Relaxed surfaces of PtGe4 (Ccce)

Miller indices refer to the conventional cell with roughly a = 6.0 Å, b = 10.3 Å, c = 6.0 Å. A slab's termination, or an adsorbate's site, needn't be the most stable one. Unless it was free, the lattice is the bulk crystal's, which may come from another functional.

A (010) slab (16 Ge and 4 Pt atoms), relaxed in RPBE:
20
Lattice="6.0374 0 0 0 6.008 0 0 0 24.6333" pbc="T T F"
Ge 1.759 3.249 8.334
Ge 4.278 5.763 8.334
Ge 4.284 3.24 8.413
Ge 1.753 5.772 8.413
Pt 0 1.502 8.539
Ge 5.089 0.56 10.955
Ge 0.948 2.444 10.955
Ge 3.948 3.584 11.002
Ge 2.089 5.428 11.002
Pt 3.019 1.502 12.317
Pt 0 4.506 12.316
Ge 0.929 0.58 13.631
Ge 5.108 2.424 13.631
Ge 2.071 3.564 13.679
Ge 3.967 5.448 13.679
Pt 3.019 4.506 16.094
Ge 1.266 0.236 16.22
Ge 4.772 2.768 16.22
Ge 4.778 0.245 16.299
Ge 1.259 2.759 16.299

A (010) slab with H added as an adsorbate (16 Ge, 1 H and 4 Pt atoms), relaxed in RPBE with the first 11 atoms held:
21
Lattice="0 6.008 0 -6.0374 0 0 0 0 24.6333" pbc="T T F"
Ge -4.278 3.249 7.084
Ge -1.759 5.763 7.084
Ge -1.753 3.24 7.163
Ge -4.284 5.772 7.163
Pt 0 1.502 7.289
Ge -0.948 0.56 9.705
Ge -5.089 2.444 9.705
Ge -2.089 3.584 9.752
Ge -3.948 5.428 9.752
Pt -3.019 1.502 11.067
Pt 0 4.506 11.066
Ge -5.112 0.564 12.367
Ge -0.947 2.421 12.368
Ge -3.889 3.644 12.364
Ge -2.017 5.499 12.421
Pt -3.299 4.229 14.792
Ge -1.479 0.025 14.924
Ge -4.963 0.104 14.927
Ge -1.401 2.58 14.929
Ge -4.969 2.572 15.665
H -4.956 2.589 17.237

A (010) slab with H added as an adsorbate (16 Ge, 1 H and 4 Pt atoms), relaxed in RPBE with the first 11 atoms held:
21
Lattice="0 6.008 0 -6.0374 0 0 0 0 24.6333" pbc="T T F"
Ge -4.278 3.249 7.084
Ge -1.759 5.763 7.084
Ge -1.753 3.24 7.163
Ge -4.284 5.772 7.163
Pt 0 1.502 7.289
Ge -0.948 0.56 9.705
Ge -5.089 2.444 9.705
Ge -2.089 3.584 9.752
Ge -3.948 5.428 9.752
Pt -3.019 1.502 11.067
Pt 0 4.506 11.066
Ge -5.1 0.576 12.358
Ge -0.937 2.431 12.357
Ge -3.992 3.542 12.464
Ge -2.049 5.467 12.459
Ge -4.787 0.235 14.929
Ge -1.275 0.227 14.942
Ge -1.268 2.752 14.929
Ge -4.781 2.759 14.96
Pt -3.027 4.497 15.228
H -3.008 4.518 16.797

A (010) slab with CO added as an adsorbate (1 C, 16 Ge, 1 O and 4 Pt atoms), relaxed in RPBE with the first 11 atoms held:
22
Lattice="0 6.008 0 -6.0374 0 0 0 0 24.6333" pbc="T T F"
Ge -4.278 3.249 7.084
Ge -1.759 5.763 7.084
Ge -1.753 3.24 7.163
Ge -4.284 5.772 7.163
Pt 0 1.502 7.289
Ge -0.948 0.56 9.705
Ge -5.089 2.444 9.705
Ge -2.089 3.584 9.752
Ge -3.948 5.428 9.752
Pt -3.019 1.502 11.067
Pt 0 4.506 11.066
Ge -5.107 0.586 12.349
Ge -0.924 2.423 12.348
Ge -2.175 5.342 12.334
Ge -4.03 3.505 12.416
Ge -4.508 0.507 14.887
Ge -1 3.026 14.885
Pt -2.717 4.808 14.893
Ge -4.506 3.036 14.957
Ge -0.993 0.505 15.382
C -0.867 0.636 17.42
O -0.738 0.773 18.558

A (010) slab (16 Ge and 4 Pt atoms), relaxed in RPBE with the first 11 atoms held:
20
Lattice="0 6.008 0 -6.0374 0 0 0 0 24.6333" pbc="T T F"
Ge -4.278 3.249 7.084
Ge -1.759 5.763 7.084
Ge -1.753 3.24 7.163
Ge -4.284 5.772 7.163
Pt 0 1.502 7.289
Ge -0.948 0.56 9.705
Ge -5.089 2.444 9.705
Ge -2.089 3.584 9.752
Ge -3.948 5.428 9.752
Pt -3.019 1.502 11.067
Pt 0 4.506 11.066
Ge -5.109 0.584 12.375
Ge -0.928 2.42 12.375
Ge -3.967 3.566 12.412
Ge -2.069 5.447 12.413
Pt -3.019 4.507 14.837
Ge -4.773 0.24 14.958
Ge -1.263 0.241 15.04
Ge -4.775 2.764 15.037
Ge -1.264 2.766 14.957

A (010) slab with CO added as an adsorbate (1 C, 16 Ge, 1 O and 4 Pt atoms), relaxed in RPBE with the first 11 atoms held:
22
Lattice="0 6.008 0 -6.0374 0 0 0 0 24.6333" pbc="T T F"
Ge -4.278 3.249 7.084
Ge -1.759 5.763 7.084
Ge -1.753 3.24 7.163
Ge -4.284 5.772 7.163
Pt 0 1.502 7.289
Ge -0.948 0.56 9.705
Ge -5.089 2.444 9.705
Ge -2.089 3.584 9.752
Ge -3.948 5.428 9.752
Pt -3.019 1.502 11.067
Pt 0 4.506 11.066
Ge -5.094 0.564 12.346
Ge -0.949 2.439 12.347
Ge -3.989 3.543 12.468
Ge -2.045 5.472 12.463
Ge -4.777 0.237 14.895
Ge -1.29 0.217 14.907
Ge -4.754 2.79 14.916
Ge -1.27 2.767 14.896
Pt -3.025 4.505 15.584
C -3.001 4.529 17.475
O -3.001 4.528 18.633

A (010) slab with CO added as an adsorbate (1 C, 16 Ge, 1 O and 4 Pt atoms), relaxed in RPBE with the first 11 atoms held:
22
Lattice="0 6.008 0 -6.0374 0 0 0 0 24.6333" pbc="T T F"
Ge -4.278 3.249 7.084
Ge -1.759 5.763 7.084
Ge -1.753 3.24 7.163
Ge -4.284 5.772 7.163
Pt 0 1.502 7.289
Ge -0.948 0.56 9.705
Ge -5.089 2.444 9.705
Ge -2.089 3.584 9.752
Ge -3.948 5.428 9.752
Pt -3.019 1.502 11.067
Pt 0 4.506 11.066
Ge -5.123 0.567 12.372
Ge -0.941 2.404 12.371
Ge -4.012 3.522 12.422
Ge -2.121 5.394 12.382
Ge -4.496 0.522 14.945
Ge -0.978 3.039 14.94
Ge -4.473 3.063 14.947
Pt -2.662 4.859 14.851
Ge -0.961 0.539 15.335
C -0.187 1.433 19.755
O -5.517 2.132 20.312

A (010) slab (16 Ge and 4 Pt atoms), relaxed in RPBE with the first 11 atoms held:
20
Lattice="0 6.008 0 -6.0374 0 0 0 0 24.6333" pbc="T T F"
Ge -4.278 3.249 7.084
Ge -1.759 5.763 7.084
Ge -1.753 3.24 7.163
Ge -4.284 5.772 7.163
Pt 0 1.502 7.289
Ge -0.948 0.56 9.705
Ge -5.089 2.444 9.705
Ge -2.089 3.584 9.752
Ge -3.948 5.428 9.752
Pt -3.019 1.502 11.067
Pt 0 4.506 11.066
Ge -5.094 0.599 12.37
Ge -0.914 2.437 12.37
Ge -3.917 3.616 12.383
Ge -2.026 5.49 12.419
Pt -3.381 4.141 14.849
Ge -1.545 2.471 14.941
Ge -1.569 5.939 14.944
Ge -5.065 5.963 14.942
Ge -5.08 2.454 15.333
